Relaxed surfaces of TeMg2Sb2Sr2 (R-3m)

Miller indices refer to the conventional cell with roughly a = 4.7 Å, c = 35.0 Å. A slab's termination, or an adsorbate's site, needn't be the most stable one. Unless it was free, the lattice is the bulk crystal's, which may come from another functional.

A (01-15) slab (8 Mg, 8 Sb, 8 Sr and 4 Te atoms), relaxed in r2SCAN+rVV10:
28
Lattice="4.7059 0 0 2.3529 13.5127 0 0 0 28.1453" pbc="T T F"
Mg 4.706 4.161 8.099
Sb 2.353 2.706 8.364
Sr 4.706 0.271 8.672
Te 4.706 11.466 8.702
Sr 2.353 9.138 9.045
Sb 4.706 6.736 9.096
Mg 2.353 5.325 9.929
Mg 2.353 2.187 11.205
Sb 4.706 0.704 11.939
Sr 4.706 11.771 12.057
Te 2.353 9.424 12.311
Sr 4.706 7.062 12.506
Sb 2.353 4.649 12.721
Mg 4.706 3.193 13.417
Mg 4.706 0.077 14.728
Sb 4.706 12.133 15.425
Sr 2.353 9.72 15.64
Te 4.706 7.358 15.834
Sr 2.353 5.012 16.088
Sb 4.706 2.566 16.206
Mg 2.353 1.083 16.941
Mg 4.706 11.458 18.216
Sb 2.353 10.047 19.05
Sr 4.706 7.644 19.101
Te 2.353 5.317 19.443
Sr 4.706 2.999 19.474
Sb 2.353 0.563 19.782
Mg 2.353 12.622 20.046

A (01-18) slab (8 Mg, 8 Sb, 8 Sr and 4 Te atoms), relaxed in r2SCAN+rVV10:
28
Lattice="4.7059 0 0 0 15.9551 0 0 0 25.7404" pbc="T T F"
Sb 0 5.744 7.677
Sr 2.353 8.054 8.122
Mg 2.353 4.425 8.188
Te 0 10.424 8.352
Sr 2.353 12.627 8.775
Mg 2.353 0.566 9.025
Sb 0 15.077 9.004
Sb 2.353 2.849 10.614
Sr 0 5.347 11.019
Mg 0 1.304 11.079
Te 2.353 7.662 11.444
Sr 0 9.961 11.666
Mg 0 13.956 11.674
Sb 2.353 12.377 12.08
Sb 0 0.102 13.66
Sr 2.353 2.517 14.075
Mg 2.353 14.477 14.066
Te 0 4.816 14.296
Sr 2.353 7.132 14.721
Mg 2.353 11.174 14.661
Sb 0 9.629 15.126
Mg 0 11.912 16.715
Sb 2.353 13.357 16.737
Sr 0 15.806 16.965
Te 2.353 2.054 17.388
Sr 0 4.425 17.618
Mg 0 8.054 17.552
Sb 2.353 6.734 18.063
